Relaxed structures from a DFT study of the reaction CH3* → CH2* + H* on Rh(111) precovered with 7.9 CH3 per nm²

They can include metastable forms and reference structures, such as a clean host or a free molecule. Learned potentials proposed many of the starting structures, and made any amorphous part.

A slab (C8H24Rh64), relaxed in rev-vdW-DF2 with the first 32 atoms held:
96
Lattice="10.7803 0 0 -5.3901 9.336 0 0 0 22.5" pbc="T T F"
Rh 0 1.556 6
Rh 2.695 1.556 6
Rh 5.39 1.556 6
Rh 8.085 1.556 6
Rh -1.347 3.89 6
Rh 1.347 3.89 6
Rh 4.043 3.89 6
Rh 6.738 3.89 6
Rh -2.695 6.224 6
Rh 0 6.224 6
Rh 2.695 6.224 6
Rh 5.39 6.224 6
Rh -4.043 8.558 6
Rh -1.348 8.558 6
Rh 1.348 8.558 6
Rh 4.043 8.558 6
Rh 1.347 0.778 8.2
Rh 4.043 0.778 8.2
Rh 6.738 0.778 8.2
Rh 9.433 0.778 8.2
Rh 0 3.112 8.2
Rh 2.695 3.112 8.2
Rh 5.39 3.112 8.2
Rh 8.085 3.112 8.2
Rh -1.347 5.446 8.2
Rh 1.347 5.446 8.2
Rh 4.043 5.446 8.2
Rh 6.738 5.446 8.2
Rh -2.695 7.78 8.2
Rh 0 7.78 8.2
Rh 2.695 7.78 8.2
Rh 5.39 7.78 8.2
Rh 4.043 2.335 10.347
Rh 2.678 4.67 10.346
Rh 0.001 0.01 10.362
Rh 5.38 0.005 10.408
Rh 1.326 2.338 10.367
Rh 6.745 2.344 10.368
Rh 9.427 2.341 10.4
Rh -2.687 4.664 10.39
Rh -0.019 4.677 10.405
Rh 5.396 4.669 10.389
Rh -1.348 7.004 10.394
Rh 1.325 7.004 10.382
Rh 4.042 6.994 10.364
Rh 6.741 6.991 10.373
Rh -2.688 9.334 10.388
Rh 2.681 9.327 10.36
Rh 8.109 1.526 12.524
Rh 2.693 1.562 12.524
Rh 5.383 1.567 12.538
Rh 1.311 3.892 12.536
Rh 3.995 3.941 12.507
Rh -2.708 6.201 12.521
Rh 2.692 6.247 12.502
Rh -4.05 8.539 12.497
Rh 4.056 8.534 12.482
Rh -0.001 1.506 12.632
Rh -1.365 3.88 12.647
Rh 6.701 3.872 12.605
Rh 1.368 8.579 12.598
Rh 0.021 6.248 12.653
Rh 5.384 6.236 12.659
Rh -1.383 8.566 12.657
C 2.652 3.177 14.204
C 6.042 3.029 14.43
C 7.419 0.004 14.455
H 7.939 0.992 14.547
H 5.422 2.081 14.507
C 0.168 0.949 14.644
H 2.743 2.146 14.619
H 1.702 3.584 14.624
C -1.484 3.794 14.732
H 3.466 3.778 14.659
C 0.453 6.292 14.707
C 5.288 6.437 14.733
C -1.743 8.601 14.717
H 0.924 0.17 14.835
H 2.708 8.597 14.902
H 3.054 0.135 15.031
H 9.984 0.592 15.031
H 6.962 2.823 14.987
H 5.459 3.798 14.951
H 1.127 5.477 15.002
H 0.898 7.241 15.015
H 5.21 7.491 15.033
H -2.271 7.684 15.023
H 6.501 0.099 15.053
H 8.927 2.816 15.062
H -0.481 3.95 15.143
H -2.161 4.587 15.086
H 4.405 5.895 15.111
H 0.457 1.863 15.182
H 6.206 6.003 15.158
H -0.521 6.162 15.193
H -0.761 8.634 15.207
